Relaxed point defects in Mg3Te2I2 (P-3m1)

Each is one defect in a periodic cell, named by the atoms that it adds and removes. Nearby atoms may have rearranged, and its site needn't be the most stable one. Unless it was free, the lattice is the bulk crystal's, which may come from another functional.

One interstitial H atom (HI14Mg21Te14, charge +1), relaxed in HSE06:
50
Lattice="-8.3556 -7.2361 0 -10.4444 3.6181 0 0 0 -13.699" pbc="T T T"
H -7.47 -5.312 -13.356
Te -12.554 -4.781 -11.985
Te -8.355 -4.819 -11.964
Te -14.64 -1.184 -12.016
Te -10.484 -1.193 -11.988
Te -6.27 -1.173 -12
Te -2.113 -1.204 -12.002
Te -8.379 2.424 -12.029
Mg -14.685 -3.607 -10.287
Mg -6.204 -3.58 -10.275
Mg -12.583 0.035 -10.284
Mg -8.393 0.025 -10.295
Mg -4.21 0.038 -10.29
Mg -10.451 3.542 -10.28
Mg -10.75 -3.435 -10.149
I -10.445 -5.956 -8.735
I -16.761 -2.399 -8.673
I -8.419 -2.45 -8.746
I -6.306 1.216 -8.663
I -4.199 -2.35 -8.635
I -10.478 1.192 -8.631
I -12.715 -2.318 -8.545
I -12.511 -4.822 -5.054
I -10.42 -1.222 -5.057
I -6.259 -1.207 -5.05
I -2.079 -1.198 -5.066
I -8.358 -4.819 -5.042
I -14.64 -1.225 -5.046
I -8.345 2.418 -5.033
Mg -12.53 -0.025 -3.479
Mg -14.599 -3.646 -3.433
Mg -10.434 -3.619 -3.415
Mg -6.274 -3.612 -3.43
Mg -8.325 -0.021 -3.433
Mg -4.167 0.025 -3.437
Mg -0.009 -0.001 -3.436
Te -4.128 -2.385 -1.763
Te -10.452 1.131 -1.752
Te -10.437 -6.03 -1.664
Te -16.739 -2.404 -1.672
Te -12.552 -2.417 -1.718
Te -8.351 -2.435 -1.656
Te -6.268 1.2 -1.696
Mg -6.108 -3.448 -0.075
Mg -10.512 3.402 -0.081
Mg -14.63 -3.612 -0.024
Mg -10.502 -3.585 -0.011
Mg -12.546 -0.007 -0.024
Mg -8.36 -0.004 -0.019
Mg -4.185 0.014 -0.018

One interstitial H atom (HI14Mg21Te14, atomic moments summing to 0.5 μB), relaxed in HSE06:
50
Lattice="-8.3556 -7.2361 0 -10.4444 3.6181 0 0 0 -13.699" pbc="T T T"
Mg -10.483 -3.593 -13.666
H -7.363 -5.397 -13.571
Te -12.58 -4.785 -11.991
Te -14.685 -1.187 -12.024
Te -10.491 -1.173 -11.985
Te -6.3 -1.189 -12.014
Te -2.108 -1.17 -12.019
Te -8.397 2.463 -12.03
Te -8.524 -4.724 -11.816
Mg -8.425 -7.211 -10.275
Mg -14.697 -3.589 -10.315
Mg -6.331 -3.576 -10.272
Mg -12.594 0.049 -10.319
Mg -8.404 0.021 -10.3
Mg -4.218 0.032 -10.306
Mg -10.579 -3.539 -10.157
I -16.774 -2.386 -8.659
I -4.231 -2.381 -8.681
I -10.507 1.232 -8.676
I -6.324 1.238 -8.687
I -10.534 -6.029 -8.614
I -12.646 -2.355 -8.638
I -8.401 -2.341 -8.606
I -12.477 -4.849 -5.057
I -14.571 -1.184 -5.093
I -8.344 2.363 -5.1
I -8.336 -4.829 -5.043
I -10.427 -1.221 -5.016
I -6.247 -1.208 -5.025
I -2.071 -1.213 -5.028
Mg -14.556 -3.656 -3.525
Mg -10.412 -3.628 -3.386
Mg -6.235 -3.626 -3.434
Mg -12.531 -0.013 -3.407
Mg -8.34 -0.003 -3.405
Mg -4.153 -0.016 -3.389
Mg -10.413 3.597 -3.438
Te -16.594 -2.484 -1.883
Te -10.414 -6.028 -1.674
Te -12.528 -2.424 -1.712
Te -8.351 -2.447 -1.665
Te -4.186 -2.423 -1.697
Te -10.445 1.197 -1.7
Te -6.258 1.197 -1.716
Mg -8.336 -7.212 -0.028
Mg -14.63 -3.617 -0.038
Mg -6.286 -3.645 -0.021
Mg -12.55 0.005 -0.008
Mg -8.371 0.009 -0.002
Mg -4.196 0.016 0.001

One interstitial H atom (HI14Mg21Te14, charge -1), relaxed in HSE06:
50
Lattice="-8.3556 -7.2361 0 -10.4444 3.6181 0 0 0 -13.699" pbc="T T T"
Mg -14.75 -3.598 -13.676
Mg -10.514 -3.604 -13.698
Mg -12.618 0.007 -13.638
Mg -8.422 0.018 -13.636
Te -2.254 -1.112 -12.308
Te -12.562 -4.779 -12.066
Te -8.395 -4.788 -12.051
Te -14.665 -1.211 -12.083
Te -6.276 -1.195 -12.019
Te -8.414 2.405 -11.951
Te -10.469 -1.092 -11.908
Mg -4.082 0.018 -10.392
Mg -8.397 -7.118 -10.335
Mg -6.146 -3.683 -10.346
Mg -14.575 -3.578 -10.315
Mg -10.47 -3.536 -10.285
Mg -8.23 -0.043 -10.19
Mg -11.885 0.605 -9.941
H -11.317 2.304 -9.789
I -3.99 -2.396 -8.751
I -10.485 -5.903 -8.692
I -8.157 -2.597 -8.708
I -16.694 -2.488 -8.675
I -12.537 -2.314 -8.719
I -6.078 1.21 -8.707
I -9.835 0.63 -8.031
I -12.623 -4.812 -5.056
I -8.412 -4.811 -5.066
I -14.684 -1.214 -5.073
I -6.379 -1.176 -5.075
I -2.141 -1.22 -5.075
I -8.398 2.432 -4.993
I -10.539 -1.273 -4.947
Mg -4.261 0.001 -3.456
Mg -14.684 -3.591 -3.389
Mg -10.523 -3.638 -3.378
Mg -6.35 -3.607 -3.441
Mg -12.623 -0.003 -3.378
Mg -8.452 -0.002 -3.37
Mg -0.083 0.001 -3.418
Te -10.527 -6.005 -1.785
Te -4.301 -2.428 -1.802
Te -16.813 -2.418 -1.735
Te -12.623 -2.404 -1.662
Te -8.429 -2.409 -1.658
Te -10.526 1.202 -1.695
Te -6.369 1.219 -1.707
Mg -4.305 0.032 -0.103
Mg -8.42 -7.212 -0.013
Mg -6.289 -3.635 -0.013
